Relaxed surfaces of CS2O3F2 (P3121)

Miller indices refer to the conventional cell with roughly a = 5.9 Å, c = 12.0 Å. A slab's termination, or an adsorbate's site, needn't be the most stable one. Unless it was free, the lattice is the bulk crystal's, which may come from another functional.

A (20-21) slab (15 C, 30 F, 45 O and 30 S atoms), relaxed in r2SCAN+D4 with the first 51 atoms held:
120
Lattice="5.6917 0 0 2.8458 23.9467 0 0 0 27.3246" pbc="T T F"
F 2.803 14.768 11.204
O 6.246 20.265 11.248
C 1.814 13.906 11.311
S 6.249 18.824 11.52
S 3.403 4.886 11.624
C 4.66 9.805 11.832
O 3.4 3.446 11.896
F 5.649 8.942 11.94
F 1.325 6.566 12.247
O 1.507 11.37 12.173
S 5.988 14.698 12.162
O 3.493 21.687 12.266
F 4.41 0.826 12.577
S 1.993 12.636 12.729
O 6.477 15.965 12.714
C 2.064 5.615 12.778
O 4.398 5.615 12.778
O 3.631 19.211 12.842
S 4.839 22.54 12.826
F 4.41 10.404 12.978
F 1.325 4.663 13.308
O 6.338 13.49 13.289
S 3.142 20.479 13.393
O 4.352 23.807 13.383
F 5.649 2.287 13.616
C 4.66 1.425 13.723
O 3.4 7.784 13.66
S 3.403 6.343 13.932
S 3.403 16.352 14.035
C 4.66 21.271 14.244
O 3.4 14.912 14.308
F 5.649 20.408 14.352
S 3.142 2.217 14.574
O 7.198 22.836 14.584
O 6.338 9.206 14.678
F 7.016 18.032 14.659
F 4.41 12.292 14.989
S 4.839 0.155 15.141
O 3.631 3.485 15.126
S 1.993 10.06 15.238
C 2.064 17.081 15.189
O 4.398 17.081 15.189
O 6.477 6.73 15.253
F 4.41 21.87 15.39
O 3.493 1.009 15.701
F 7.016 16.129 15.72
S 5.988 7.998 15.805
O 1.507 11.326 15.794
F 5.649 13.753 16.027
C 4.66 12.891 16.135
O 3.4 19.25 16.071
S 6.274 5.885 6.937
O 6.211 4.45 7.205
F 4.21 7.6 7.415
O 6.371 22.631 7.392
F 1.531 1.828 7.693
C 4.9 6.646 8.014
S 7.661 23.518 8.002
O 1.538 6.648 8.065
O 6.442 20.165 8.083
F 4.109 5.708 8.496
O 4.309 0.832 8.55
S 5.96 21.45 8.57
F 2.8 3.276 8.703
C 1.808 2.418 8.839
O 6.226 8.786 9.018
S 6.187 7.349 9.247
S 6.312 17.311 9.247
C 7.477 22.261 9.418
F 2.776 21.397 9.512
O 6.254 15.886 9.56
S 6.002 3.205 9.741
O 4.366 23.823 9.717
F 4.205 19.01 9.76
O 3.476 10.245 9.86
F 7.266 13.312 10.159
S 2.024 1.144 10.254
O 0.806 4.467 10.301
C 4.942 18.083 10.341
O 3.603 7.761 10.422
S 4.83 11.1 10.431
O 7.274 18.09 10.39
F 7.244 22.861 10.568
O 0.69 1.991 10.849
F 4.188 17.138 10.868
S 3.132 9.035 10.981
O 4.344 12.345 11.029
S 3.406 17.806 16.343
S 0.497 3.85 16.384
O 0.512 2.416 16.684
C 1.811 8.795 16.667
F 2.805 7.936 16.792
O 4.33 10.37 16.978
S 3.14 13.699 16.982
F 4.176 5.566 17.099
O 6.422 20.75 17.066
F 4.402 23.773 17.392
O 1.564 4.598 17.467
S 4.836 11.624 17.544
O 3.614 14.98 17.484
C 4.927 4.607 17.603
O 6.494 18.248 17.599
S 7.75 21.575 17.717
F 1.558 9.395 17.812
S 6.002 19.517 18.129
F 4.188 3.693 18.202
O 3.543 12.504 18.153
O 7.231 22.827 18.273
F 2.775 1.295 18.446
O 6.272 6.789 18.377
C 1.782 0.433 18.539
S 0.647 5.358 18.66
C 7.487 20.266 19.089
F 2.77 19.387 19.234
S 0.264 1.256 19.373
O 4.297 21.867 19.426
O 0.751 2.541 19.855
S 4.801 23.134 19.967
F 7.18 20.814 20.253
O 0.667 0.078 20.564

A (11-20) slab (12 C, 24 F, 36 O and 24 S atoms), relaxed in r2SCAN+D4 with the first 41 atoms held:
96
Lattice="9.8582 0 0 0 11.717 0 0 0 26.4615" pbc="T T F"
F 3.424 0.822 11.124
F 6.434 6.989 11.124
S 7.401 0.95 11.463
S 2.457 6.861 11.463
O 0.416 1.601 11.721
S 0.979 2.955 11.724
S 8.879 4.856 11.724
O 9.442 6.21 11.721
O 6.049 0 11.814
O 3.809 7.811 11.814
O 7.122 2.304 11.952
O 2.736 5.507 11.952
F 4.214 3.084 12.492
F 5.644 4.728 12.492
O 0 3.906 12.719
F 0.79 8.633 12.731
O 6.706 9.413 12.674
O 3.153 10.116 12.674
F 9.069 10.895 12.731
C 8.071 0 12.981
C 1.788 7.811 12.981
C 4.929 3.906 13.231
S 3.437 8.762 13.16
S 6.422 10.767 13.16
F 8.353 0.822 13.97
F 1.505 6.989 13.97
S 2.472 0.95 14.309
S 7.386 6.861 14.309
O 5.346 1.601 14.567
S 5.909 2.955 14.57
S 3.95 4.856 14.57
O 4.513 6.21 14.567
O 1.12 0 14.66
O 8.738 7.811 14.66
O 2.193 2.304 14.798
O 7.665 5.507 14.798
F 9.143 3.084 15.337
F 0.715 4.728 15.337
O 1.777 9.413 15.519
O 8.082 10.116 15.519
O 4.929 3.906 15.565
F 4.175 3.126 6.814
F 5.683 4.685 6.814
C 4.929 3.906 7.572
S 2.407 0.974 8.654
S 7.451 6.838 8.654
O 5.28 1.582 8.886
S 5.872 2.916 8.916
S 3.987 4.895 8.916
O 4.578 6.229 8.886
O 1.057 0.041 8.972
O 8.802 7.77 8.972
O 2.179 2.333 9.158
O 7.679 5.478 9.158
F 9.147 3.084 9.63
F 0.711 4.728 9.63
O 4.929 3.906 9.903
F 5.816 8.657 9.859
O 1.626 9.454 9.933
O 8.232 10.074 9.933
F 4.042 10.872 9.859
C 3.081 0.006 10.145
C 6.777 7.806 10.145
C 0 3.906 10.378
S 8.459 8.704 10.377
S 1.4 10.824 10.377
F 5.721 8.63 15.588
F 4.137 10.898 15.588
C 3.138 0.003 15.835
C 6.721 7.809 15.835
S 8.37 8.762 16.004
S 1.489 10.767 16.004
C 0 3.906 16.077
F 3.415 0.822 16.828
F 6.443 6.99 16.828
S 7.546 0.983 17.071
S 2.313 6.829 17.071
O 6.119 0.078 17.406
O 0.399 1.597 17.394
S 0.974 2.946 17.416
S 8.884 4.866 17.416
O 9.459 6.214 17.394
O 3.739 7.734 17.406
O 7.259 2.345 17.499
O 2.599 5.466 17.499
O 6.716 9.467 18.286
O 3.142 10.061 18.286
O 0 3.906 18.418
F 0.744 8.597 18.511
F 9.114 10.931 18.511
C 8.095 0.041 18.652
C 1.764 7.77 18.652
S 3.433 8.695 18.723
S 6.425 10.834 18.723
F 8.297 0.864 19.669
F 1.562 6.947 19.669

A (10-12) slab (9 C, 18 F, 27 O and 18 S atoms), relaxed in r2SCAN+D4:
72
Lattice="5.6917 0 0 0 15.3125 0 0 0 26.0222" pbc="T T F"
F 4.426 1.678 6.83
O 3.603 4.435 7.587
O 4.485 14.375 7.844
S 3.62 5.831 8.02
C 4.698 1.763 8.119
F 0.064 2.53 8.323
O 3.579 8.803 8.252
O 3.481 11.318 8.722
S 4.767 0.005 8.914
F 1.375 7.04 9.096
S 3.188 2.214 9.178
F 1.401 4.871 9.184
C 2.132 5.971 9.23
S 3.078 9.741 9.249
O 3.269 0.578 9.518
O 4.453 5.94 9.479
S 4.79 11.833 9.64
F 5.569 9.26 10.101
O 3.717 2.966 10.322
C 4.583 10.09 10.38
F 1.526 13.941 10.508
S 3.315 6.078 10.728
O 4.295 12.741 10.682
O 3.295 7.482 11.142
O 0.576 1.323 11.2
O 1.467 11.3 11.38
S 0.578 2.718 11.65
F 4.338 10.131 11.674
C 1.784 13.945 11.8
O 0.762 5.812 12.004
F 2.785 14.751 12.092
S 1.943 12.159 12.466
O 0.578 8.256 12.689
S 0.269 14.267 12.92
F 4.191 1.714 13.018
O 1.574 2.804 13.011
C 4.931 2.804 13.011
F 4.191 3.893 13.004
S 0.269 6.653 13.102
O 0.578 12.664 13.333
S 1.943 8.761 13.556
F 2.785 6.169 13.93
O 0.762 15.108 14.018
C 1.784 6.975 14.223
F 4.338 10.789 14.348
S 0.578 2.89 14.372
O 1.467 9.62 14.643
O 0.576 4.285 14.823
O 3.295 13.438 14.88
O 4.295 8.179 15.34
S 3.315 14.842 15.294
F 1.526 6.979 15.514
C 4.583 10.83 15.642
O 3.717 2.642 15.7
F 5.569 11.66 15.921
S 4.79 9.087 16.382
O 3.269 5.029 16.504
O 4.453 14.98 16.543
F 1.401 0.737 16.838
S 3.188 3.394 16.844
S 3.078 11.179 16.774
C 2.132 14.949 16.792
F 1.375 13.88 16.926
S 4.767 5.603 17.109
O 3.481 9.602 17.3
F 0.064 3.077 17.7
O 3.579 12.117 17.77
C 4.698 3.845 17.903
S 3.62 15.089 18.002
O 4.485 6.545 18.178
O 3.603 1.172 18.435
F 4.426 3.929 19.192
